Relaxed structures: P6/mmm YCu5(10-10) on Fm-3m NbN(100)

4 cells of YCu5(10-10) on 8 of NbN(100), with [1-21-3] along [011]; the film is strained by +0.5% and −3.6% in the plane and +1.9% along its normal. The learned potential PET-MAD placed the film on the substrate, for up to three pairs of terminations. DFT then relaxed up to 6 Å on each side of the interface, with the rest of the substrate held and the rest of the film rigid, and the same atoms of each slab alone.

The interface (60 Cu, 48 N, 48 Nb and 12 Y atoms), relaxed in r2SCAN+rVV10:
168
Lattice="-6.2286 0 0 -3.1143 -12.4572 0 0 0 38.4" pbc="T T F"
N -9.335 -12.456 6.723
N -6.221 -12.456 6.723
N -6.221 -9.341 6.723
N -3.106 -9.341 6.723
N -6.221 -6.227 6.723
N -3.106 -6.227 6.723
N -6.221 -3.113 6.723
N -3.106 -3.113 6.723
Nb -7.78 -10.9 6.998
Nb -4.666 -10.9 6.998
Nb -7.78 -7.785 6.998
Nb -4.666 -7.785 6.998
Nb -4.666 -4.671 6.998
Nb -1.551 -4.671 6.998
Nb -4.666 -1.557 6.998
Nb -1.551 -1.557 6.998
Nb -6.228 -12.456 8.92
Nb -3.114 -12.456 8.92
Nb -6.228 -9.342 8.92
Nb -3.113 -9.342 8.92
Nb -6.228 -6.227 8.92
Nb -3.114 -6.227 8.92
Nb -6.228 -3.113 8.92
Nb -3.114 -3.113 8.92
N -7.785 -10.898 9.108
N -4.67 -10.898 9.108
N -7.785 -7.784 9.108
N -4.67 -7.784 9.108
N -4.67 -4.67 9.108
N -1.556 -4.67 9.108
N -4.67 -1.555 9.108
N -1.556 -1.555 9.108
Nb -7.786 -10.9 11.274
Nb -4.671 -10.9 11.274
N -6.229 -9.343 11.274
N -3.114 -9.343 11.274
Nb -7.786 -7.786 11.274
Nb -4.671 -7.786 11.274
N -6.229 -6.229 11.274
N -3.114 -6.229 11.274
Nb -4.671 -4.671 11.274
Nb -1.557 -4.671 11.274
N -6.229 -3.114 11.274
N -3.114 -3.114 11.274
Nb -4.671 -1.557 11.274
Nb -1.557 -1.557 11.274
N -3.114 0 11.274
N 0 0 11.274
Nb -2.953 -9.37 13.399
Nb -6.337 -9.255 13.4
Nb -6.338 -6.378 13.395
Nb -3.274 -6.051 13.384
Nb -3.306 -3.29 13.389
Nb -6.272 -3.071 13.4
Nb -0.156 -0.075 13.392
Nb -2.946 -0.032 13.405
N -7.764 -11.03 13.497
N -4.682 -10.789 13.533
N -4.643 -7.824 13.501
N -1.568 -4.681 13.539
N -1.666 -1.716 13.53
N -4.675 -1.527 13.532
N -7.942 -7.703 13.565
N -4.923 -4.721 13.566
N -6.138 -12.402 15.648
N -3.067 -9.363 15.639
N -6.28 -6.305 15.649
N -3.209 -6.139 15.608
N -3.174 -3.166 15.617
N -0.103 -0.024 15.627
Nb -7.81 -11.006 15.729
N -6.353 -9.33 15.65
Nb -4.686 -7.829 15.718
N -6.214 -3.05 15.658
Nb -4.674 -10.776 15.817
Nb -7.927 -7.728 15.837
Nb -4.824 -4.672 15.835
Nb -1.552 -4.664 15.844
Nb -1.588 -1.605 15.779
Nb -4.637 -1.462 15.807
Nb -3.128 -12.364 17.764
Nb -3.133 -9.399 17.842
Nb -6.063 -9.345 17.785
Nb -3.099 -6.438 17.762
Nb -3.293 -2.943 17.77
Nb -3.298 -0.13 17.842
Nb -6.267 -6.066 17.869
Nb -6.486 -3.299 17.865
N -4.747 -10.996 18.029
N -7.763 -10.866 17.951
N -7.702 -7.853 18.012
N -4.721 -7.745 18.003
N -4.632 -4.675 18.015
N -4.946 -1.602 18.021
N -1.613 -1.566 18.021
N -1.855 -4.696 18.073
Cu -7.912 -10.956 19.966
Cu -4.237 -7.878 20.029
Cu -2.388 -1.64 20.099
Y -3.358 -4.724 20.228
Y -4.797 -11.001 20.34
Y -7.394 -7.813 20.325
Cu -6.422 -4.733 20.294
Y -5.418 -1.639 20.324
Cu -2.939 -9.427 21.608
Cu -3.619 -0.046 21.626
Cu -5.293 -6.325 21.671
Cu -1.307 -3.158 21.684
Cu -8.892 -11.743 22.345
Cu -7.007 -10.183 22.335
Cu -5.072 -8.638 22.349
Cu -3.152 -7.076 22.365
Cu -7.404 -5.51 22.435
Cu -5.42 -3.957 22.442
Cu -3.436 -2.396 22.388
Cu -1.492 -0.839 22.374
Cu -4.84 -10.963 23.154
Cu -7.209 -7.854 23.159
Cu -3.296 -4.74 23.154
Cu -5.593 -1.611 23.17
Cu -6.025 -9.411 24.567
Y -2.912 -9.404 24.571
Y -5.247 -6.3 24.594
Cu -2.147 -6.307 24.591
Cu -4.438 -3.171 24.599
Y -1.339 -3.179 24.598
Y -3.671 -0.062 24.579
Cu -0.554 -0.057 24.578
Cu -4.849 -10.965 26.045
Cu -7.185 -7.851 26.045
Cu -3.292 -4.737 26.045
Cu -5.628 -1.622 26.045
Cu -8.937 -11.744 26.779
Cu -6.99 -10.187 26.779
Cu -5.044 -8.63 26.779
Cu -3.098 -7.072 26.779
Cu -7.38 -5.515 26.779
Cu -5.433 -3.958 26.779
Cu -3.487 -2.401 26.779
Cu -1.54 -0.844 26.779
Cu -2.903 -9.409 27.474
Cu -5.239 -6.295 27.474
Cu -1.346 -3.181 27.474
Cu -3.682 -0.066 27.474
Cu -7.964 -10.966 28.938
Cu -4.071 -7.852 28.938
Cu -6.407 -4.737 28.938
Cu -2.514 -1.623 28.938
Y -4.851 -10.965 28.982
Y -7.187 -7.851 28.982
Y -3.294 -4.736 28.982
Y -5.63 -1.622 28.982
Cu -2.906 -9.409 30.519
Cu -5.241 -6.295 30.519
Cu -1.348 -3.181 30.519
Cu -3.684 -0.067 30.519
Cu -8.976 -11.775 31.019
Cu -6.959 -10.162 31.023
Cu -5.083 -8.661 31.019
Cu -3.067 -7.047 31.023
Cu -7.419 -5.546 31.019
Cu -5.402 -3.933 31.023
Cu -3.526 -2.432 31.019
Cu -1.509 -0.819 31.023
Cu -4.854 -10.968 31.758
Cu -7.19 -7.853 31.758
Cu -3.297 -4.739 31.758
Cu -5.632 -1.625 31.758

The slab of Fm-3m NbN(100) alone (48 N and 48 Nb atoms), relaxed in r2SCAN+rVV10:
96
Lattice="-6.2286 0 0 -3.1143 -12.4572 0 0 0 25.6" pbc="T T F"
N -9.335 -12.456 7.145
N -6.221 -12.456 7.145
N -6.221 -9.341 7.145
N -3.106 -9.341 7.145
N -6.221 -6.227 7.145
N -3.106 -6.227 7.145
N -6.221 -3.113 7.145
N -3.106 -3.113 7.145
Nb -7.78 -10.9 7.421
Nb -4.666 -10.9 7.421
Nb -7.78 -7.785 7.421
Nb -4.666 -7.785 7.421
Nb -4.666 -4.671 7.421
Nb -1.551 -4.671 7.421
Nb -4.666 -1.557 7.421
Nb -1.551 -1.557 7.421
Nb -6.228 -12.456 9.343
Nb -3.114 -12.456 9.343
Nb -6.228 -9.342 9.343
Nb -3.113 -9.342 9.343
Nb -6.228 -6.227 9.343
Nb -3.114 -6.227 9.343
Nb -6.228 -3.113 9.343
Nb -3.114 -3.113 9.343
N -7.785 -10.898 9.531
N -4.67 -10.898 9.531
N -7.785 -7.784 9.531
N -4.67 -7.784 9.531
N -4.67 -4.67 9.531
N -1.556 -4.67 9.531
N -4.67 -1.555 9.531
N -1.556 -1.555 9.531
Nb -7.786 -10.9 11.696
Nb -4.671 -10.9 11.696
N -6.229 -9.343 11.696
N -3.114 -9.343 11.696
Nb -7.786 -7.786 11.696
Nb -4.671 -7.786 11.696
N -6.229 -6.229 11.696
N -3.114 -6.229 11.696
Nb -4.671 -4.671 11.696
Nb -1.557 -4.671 11.696
N -6.229 -3.114 11.696
N -3.114 -3.114 11.696
Nb -4.671 -1.557 11.696
Nb -1.557 -1.557 11.696
N -3.114 0 11.696
N 0 0 11.696
Nb -6.082 -12.301 13.797
Nb -6.113 -9.479 13.816
Nb -3.023 -9.207 13.802
Nb -2.999 -6.297 13.836
Nb -6.366 -6.196 13.829
Nb -6.106 -3.052 13.825
Nb -3.298 -3.091 13.819
Nb -0.042 -0.034 13.808
N -4.689 -7.753 13.932
N -4.672 -4.782 13.929
N -1.581 -4.544 13.92
N -1.589 -1.602 13.941
N -7.794 -10.903 13.956
N -4.477 -10.833 14.015
N -7.641 -7.863 13.976
N -4.611 -1.389 13.96
N -6.067 -12.38 16.04
N -6.176 -6.339 16.045
N -6.198 -2.961 16.044
N -2.933 -9.375 16.056
N -6.228 -9.301 16.118
N -3.136 -6.097 16.056
Nb -1.455 -4.651 16.134
N -3.152 -3.218 16.05
N -0.017 -0.029 16.124
Nb -7.706 -10.996 16.215
Nb -4.534 -7.835 16.161
Nb -7.833 -7.7 16.208
Nb -4.836 -4.661 16.161
Nb -1.661 -1.614 16.188
Nb -4.547 -1.473 16.189
Nb -4.554 -10.775 16.256
Nb -3.082 -6.259 18.136
Nb -6.218 -6.18 18.139
Nb -6.212 -3.137 18.134
Nb -3.069 -3.039 18.142
Nb -9.305 -12.413 18.201
Nb -6.228 -12.435 18.165
Nb -6.184 -9.373 18.192
Nb -3.138 -9.334 18.174
N -7.75 -7.801 18.448
N -4.624 -4.654 18.41
N -7.773 -10.86 18.53
N -4.683 -7.761 18.486
N -1.573 -4.658 18.468
N -4.675 -1.548 18.492
N -1.508 -1.518 18.463
N -4.655 -10.916 18.556

The strained slab of P6/mmm YCu5(10-10) alone (60 Cu and 12 Y atoms), relaxed in r2SCAN+rVV10:
72
Lattice="-6.2286 0 0 -3.1143 -12.4572 0 0 0 25.6" pbc="T T F"
Cu -7.979 -11.048 7.05
Cu -4.086 -7.931 7.05
Cu -6.425 -4.823 7.049
Cu -2.526 -1.7 7.049
Y -4.864 -11.05 7.074
Y -7.201 -7.935 7.074
Y -3.308 -4.825 7.075
Y -5.644 -1.703 7.075
Cu -2.919 -9.49 8.475
Cu -5.257 -6.376 8.477
Cu -1.362 -3.261 8.472
Cu -3.696 -0.146 8.477
Cu -8.963 -11.836 9.178
Cu -6.995 -10.257 9.178
Cu -5.071 -8.722 9.177
Cu -3.103 -7.143 9.179
Cu -7.407 -5.605 9.181
Cu -5.439 -4.028 9.175
Cu -3.513 -2.494 9.175
Cu -1.544 -0.916 9.18
Cu -4.865 -11.047 9.924
Cu -7.2 -7.931 9.924
Cu -3.31 -4.818 9.926
Cu -5.641 -1.703 9.926
Cu -6.032 -9.489 11.38
Y -2.918 -9.489 11.38
Y -5.254 -6.375 11.381
Cu -2.14 -6.375 11.38
Cu -4.475 -3.261 11.38
Y -1.361 -3.26 11.378
Y -3.696 -0.146 11.38
Cu -0.582 -0.146 11.38
Cu -4.864 -11.046 12.83
Cu -7.2 -7.932 12.83
Cu -3.307 -4.817 12.83
Cu -5.643 -1.703 12.83
Cu -8.952 -11.825 13.565
Cu -7.005 -10.267 13.565
Cu -5.059 -8.71 13.565
Cu -3.112 -7.153 13.565
Cu -7.394 -5.596 13.565
Cu -5.448 -4.039 13.565
Cu -3.502 -2.482 13.565
Cu -1.555 -0.924 13.565
Cu -2.918 -9.49 14.26
Cu -5.254 -6.376 14.26
Cu -1.361 -3.261 14.26
Cu -3.697 -0.147 14.26
Cu -7.979 -11.046 15.724
Cu -4.086 -7.932 15.724
Cu -6.422 -4.818 15.724
Cu -2.529 -1.704 15.724
Y -4.866 -11.045 15.768
Y -7.202 -7.931 15.768
Y -3.309 -4.817 15.768
Y -5.644 -1.702 15.768
Cu -2.92 -9.49 17.305
Cu -5.256 -6.376 17.305
Cu -1.363 -3.261 17.305
Cu -3.699 -0.147 17.305
Cu -8.99 -11.856 17.805
Cu -6.974 -10.242 17.809
Cu -5.098 -8.741 17.805
Cu -3.081 -7.128 17.809
Cu -7.433 -5.627 17.805
Cu -5.417 -4.014 17.809
Cu -3.54 -2.513 17.805
Cu -1.524 -0.899 17.809
Cu -4.869 -11.048 18.543
Cu -7.204 -7.934 18.543
Cu -3.311 -4.82 18.543
Cu -5.647 -1.705 18.543

The interface (60 Cu, 48 N, 48 Nb and 12 Y atoms), relaxed in r2SCAN+rVV10:
168
Lattice="-6.2286 0 0 -3.1143 -12.4572 0 0 0 38.4" pbc="T T F"
N -9.335 -12.456 6.972
N -6.221 -12.456 6.972
N -6.221 -9.341 6.972
N -3.106 -9.341 6.972
N -6.221 -6.227 6.972
N -3.106 -6.227 6.972
N -6.221 -3.113 6.972
N -3.106 -3.113 6.972
Nb -7.78 -10.9 7.247
Nb -4.666 -10.9 7.247
Nb -7.78 -7.785 7.247
Nb -4.666 -7.785 7.247
Nb -4.666 -4.671 7.247
Nb -1.551 -4.671 7.247
Nb -4.666 -1.557 7.247
Nb -1.551 -1.557 7.247
Nb -6.228 -12.456 9.17
Nb -3.114 -12.456 9.17
Nb -6.228 -9.342 9.17
Nb -3.113 -9.342 9.17
Nb -6.228 -6.227 9.17
Nb -3.114 -6.227 9.17
Nb -6.228 -3.113 9.17
Nb -3.114 -3.113 9.17
N -7.785 -10.898 9.358
N -4.67 -10.898 9.358
N -7.785 -7.784 9.358
N -4.67 -7.784 9.358
N -4.67 -4.67 9.358
N -1.556 -4.67 9.358
N -4.67 -1.555 9.358
N -1.556 -1.555 9.358
Nb -7.786 -10.9 11.523
Nb -4.671 -10.9 11.523
N -6.229 -9.343 11.523
N -3.114 -9.343 11.523
Nb -7.786 -7.786 11.523
Nb -4.671 -7.786 11.523
N -6.229 -6.229 11.523
N -3.114 -6.229 11.523
Nb -4.671 -4.671 11.523
Nb -1.557 -4.671 11.523
N -6.229 -3.114 11.523
N -3.114 -3.114 11.523
Nb -4.671 -1.557 11.523
Nb -1.557 -1.557 11.523
N -3.114 0 11.523
N 0 0 11.523
Nb -3.223 -6.16 13.646
N -4.713 -1.67 13.638
Nb -9.17 -12.336 13.654
N -4.687 -10.93 13.656
Nb -2.986 -9.46 13.707
Nb -6.102 -9.177 13.669
N -7.801 -7.738 13.699
Nb -6.066 -6.307 13.65
N -1.531 -4.82 13.738
Nb -6.422 -3.124 13.691
Nb -2.969 -3.097 13.66
N -1.499 -1.385 13.728
Nb -3.203 -0.034 13.726
N -7.582 -10.795 13.822
N -4.475 -7.833 13.824
N -4.694 -4.566 13.778
Nb -4.442 -10.841 15.809
N -3.286 -3.121 15.844
Nb -4.596 -1.423 15.774
N -6.151 -9.459 15.878
Nb -7.568 -7.815 15.887
N -3.056 -6.237 15.922
N -6.305 -6.11 15.864
Nb -1.629 -4.51 15.935
N -6.167 -3.068 15.937
Nb -1.629 -1.664 15.946
N -0.043 -0.091 15.862
N -6.117 -12.388 15.999
N -3.038 -9.207 15.97
Nb -7.799 -10.944 16.085
Nb -4.726 -7.721 16.057
Nb -4.712 -4.701 16.062
Nb -9.18 -12.353 18.03
N -4.585 -10.902 17.976
Nb -5.965 -9.278 18.03
N -7.715 -7.74 18.039
Nb -6.068 -6.233 18.042
Nb -3.106 -3.007 18.002
N -4.67 -1.539 17.953
Nb -3.271 -6.138 18.07
N -1.556 -4.731 18.073
Nb -6.334 -3.162 18.145
N -1.502 -1.48 18.068
Nb -2.815 -9.41 18.16
Nb -6.23 -12.44 18.295
N -7.555 -10.838 18.289
N -4.473 -7.821 18.26
N -4.701 -4.557 18.306
Cu -4.352 -10.867 19.965
Cu -7.003 -7.854 19.971
Cu -2.206 -4.529 19.973
Cu -4.862 -1.549 19.958
Cu -4.597 -4.034 20.438
Cu -4.588 -8.379 20.465
Cu -8.356 -11.648 20.646
Cu -0.851 -0.754 20.603
Cu -6.425 -10.036 20.773
Cu -2.774 -2.343 20.763
Cu -2.562 -6.781 20.876
Cu -6.645 -5.604 20.88
Cu -6.736 -3.092 21.119
Cu -6.157 -12.428 21.174
Cu -2.462 -9.305 21.156
Cu -4.605 -6.2 21.593
Cu -7.389 -10.891 22.82
Y -4.24 -10.908 22.782
Y -6.603 -7.845 22.814
Y -2.609 -4.552 22.814
Y -4.978 -1.503 22.776
Cu -1.814 -1.511 22.813
Cu -3.474 -7.866 22.854
Cu -5.733 -4.524 22.85
Cu -4.606 -6.198 24.247
Cu -6.165 -12.434 24.271
Cu -8.52 -9.348 24.314
Cu -6.922 -3.054 24.317
Cu -8.304 -11.65 25.012
Cu -6.358 -10.093 25.012
Cu -4.411 -8.536 25.012
Cu -2.465 -6.979 25.012
Cu -6.747 -5.422 25.012
Cu -4.801 -3.865 25.012
Cu -2.854 -2.308 25.012
Cu -0.908 -0.75 25.012
Cu -4.217 -10.872 25.746
Cu -6.552 -7.758 25.746
Cu -2.659 -4.643 25.746
Cu -4.995 -1.529 25.746
Cu -9.278 -12.429 27.184
Y -6.164 -12.428 27.183
Y -8.5 -9.314 27.183
Cu -5.385 -9.315 27.184
Cu -7.721 -6.201 27.184
Y -4.607 -6.2 27.183
Y -6.942 -3.085 27.183
Cu -3.828 -3.086 27.184
Cu -4.217 -10.873 28.634
Cu -6.553 -7.758 28.634
Cu -2.66 -4.644 28.634
Cu -4.996 -1.53 28.634
Cu -8.312 -11.657 29.378
Cu -6.354 -10.089 29.377
Cu -4.419 -8.542 29.378
Cu -2.461 -6.975 29.377
Cu -6.754 -5.428 29.378
Cu -4.797 -3.86 29.377
Cu -2.861 -2.314 29.378
Cu -0.904 -0.746 29.377
Cu -6.164 -12.43 30.08
Cu -8.5 -9.316 30.08
Cu -4.607 -6.202 30.08
Cu -6.942 -3.087 30.08
Cu -7.335 -10.873 31.513
Y -4.218 -10.878 31.478
Y -6.554 -7.763 31.478
Cu -3.442 -7.758 31.513
Cu -5.777 -4.644 31.513
Y -2.661 -4.649 31.478
Y -4.997 -1.535 31.478
Cu -1.884 -1.53 31.513

The strained slab of P6/mmm YCu5(10-10) alone (60 Cu and 12 Y atoms), relaxed in r2SCAN+rVV10:
72
Lattice="-6.2286 0 0 -3.1143 -12.4572 0 0 0 25.6" pbc="T T F"
Cu -4.239 -10.859 7.086
Cu -6.575 -7.745 7.086
Cu -2.682 -4.631 7.086
Cu -5.018 -1.516 7.086
Cu -8.357 -11.662 7.786
Cu -6.35 -10.057 7.785
Cu -4.464 -8.548 7.786
Cu -2.457 -6.942 7.785
Cu -6.8 -5.433 7.786
Cu -4.793 -3.828 7.785
Cu -2.907 -2.319 7.786
Cu -0.9 -0.714 7.785
Cu -6.185 -12.416 8.273
Cu -8.521 -9.302 8.273
Cu -4.628 -6.188 8.273
Cu -6.964 -3.073 8.273
Y -4.238 -10.858 9.839
Y -6.574 -7.744 9.839
Y -2.681 -4.63 9.839
Y -5.017 -1.515 9.839
Cu -7.352 -10.858 9.868
Cu -3.459 -7.744 9.868
Cu -5.795 -4.63 9.868
Cu -1.902 -1.516 9.868
Cu -6.184 -12.415 11.334
Cu -8.52 -9.301 11.334
Cu -4.627 -6.187 11.334
Cu -6.963 -3.072 11.334
Cu -8.325 -11.636 12.04
Cu -6.378 -10.079 12.04
Cu -4.432 -8.522 12.04
Cu -2.485 -6.965 12.04
Cu -6.768 -5.408 12.04
Cu -4.821 -3.851 12.04
Cu -2.875 -2.293 12.04
Cu -0.928 -0.736 12.04
Cu -4.237 -10.858 12.775
Cu -6.573 -7.744 12.775
Cu -2.68 -4.629 12.775
Cu -5.016 -1.515 12.775
Cu -9.299 -12.415 14.212
Y -6.184 -12.414 14.211
Y -8.52 -9.3 14.211
Cu -5.406 -9.301 14.212
Cu -7.742 -6.186 14.212
Y -4.627 -6.186 14.211
Y -6.963 -3.071 14.211
Cu -3.849 -3.072 14.212
Cu -4.238 -10.859 15.662
Cu -6.573 -7.744 15.662
Cu -2.681 -4.63 15.662
Cu -5.016 -1.516 15.662
Cu -8.332 -11.643 16.406
Cu -6.375 -10.075 16.405
Cu -4.439 -8.528 16.406
Cu -2.482 -6.96 16.405
Cu -6.775 -5.414 16.406
Cu -4.817 -3.846 16.405
Cu -2.882 -2.3 16.406
Cu -0.924 -0.732 16.405
Cu -6.184 -12.416 17.108
Cu -8.52 -9.302 17.108
Cu -4.627 -6.187 17.108
Cu -6.963 -3.073 17.108
Cu -7.355 -10.859 18.541
Y -4.239 -10.864 18.506
Y -6.575 -7.749 18.506
Cu -3.462 -7.744 18.541
Cu -5.798 -4.63 18.541
Y -2.682 -4.635 18.506
Y -5.018 -1.521 18.506
Cu -1.905 -1.516 18.541
